Relaxed crystal structures

YPdC2 (Amm2), no spin, relaxed in r2SCAN:
{"group": "Amm2", "cell": {"a": 3.58, "b": 4.743, "c": 6.469}, "sites": [["Y", "2a", 0, 0, 0], ["Pd", "2b", 0.5, 0, 0.6114], ["C", "4e", 0.5, 0.1418, 0.2968]]}

LaNiC2 (Cc), relaxed in r2SCAN:
{"group": "Cc", "cell": {"a": 5.468, "b": 5.486, "c": 7.525, "beta": 102.86}, "sites": [["La", "4a", 0, 0.9199, 0], ["Ni", "4a", 0.4434, 0.0747, 0.3024], ["C", "4a", 0.5191, 0.922, 0.0723], ["C", "4a", 0.6673, 0.8195, 0.2223]]}

YNiC2 (Cc), relaxed in r2SCAN:
{"group": "Cc", "cell": {"a": 5.176, "b": 5.186, "c": 7.38, "beta": 101.27}, "sites": [["Y", "4a", 0, 0.9277, 0], ["Ni", "4a", 0.4464, 0.0698, 0.3019], ["C", "4a", 0.5228, 0.9235, 0.0675], ["C", "4a", 0.6751, 0.8137, 0.2202]]}

YbNiC2 (Cc), no spin, relaxed in r2SCAN:
{"group": "Cc", "cell": {"a": 5.195, "b": 5.201, "c": 7.286, "beta": 101.04}, "sites": [["Yb", "4a", 0, 0.9299, 0], ["Ni", "4a", 0.446, 0.0681, 0.3093], ["C", "4a", 0.5252, 0.9252, 0.0764], ["C", "4a", 0.6777, 0.8157, 0.2261]]}

CeNiC2 (Cc), relaxed in r2SCAN:
{"group": "Cc", "cell": {"a": 5.362, "b": 5.382, "c": 7.467, "beta": 102.22}, "sites": [["Ce", "4a", 0, 0.9245, 0], ["Ni", "4a", 0.4469, 0.0715, 0.3011], ["C", "4a", 0.5194, 0.9221, 0.0699], ["C", "4a", 0.6712, 0.8157, 0.2211]]}

CeNiC2 (Cc), no spin, relaxed in r2SCAN:
{"group": "Cc", "cell": {"a": 5.291, "b": 5.343, "c": 7.39, "beta": 101.38}, "sites": [["Ce", "4a", 0, 0.9249, 0], ["Ni", "4a", 0.4544, 0.0716, 0.3032], ["C", "4a", 0.5242, 0.921, 0.0718], ["C", "4a", 0.6668, 0.7994, 0.2244]]}

GdNiC2 (Cc), relaxed in r2SCAN:
{"group": "Cc", "cell": {"a": 5.229, "b": 5.24, "c": 7.4, "beta": 101.62}, "sites": [["Gd", "4a", 0, 0.9263, 0], ["Ni", "4a", 0.4455, 0.0708, 0.3022], ["C", "4a", 0.522, 0.9239, 0.0689], ["C", "4a", 0.674, 0.8153, 0.2211]]}
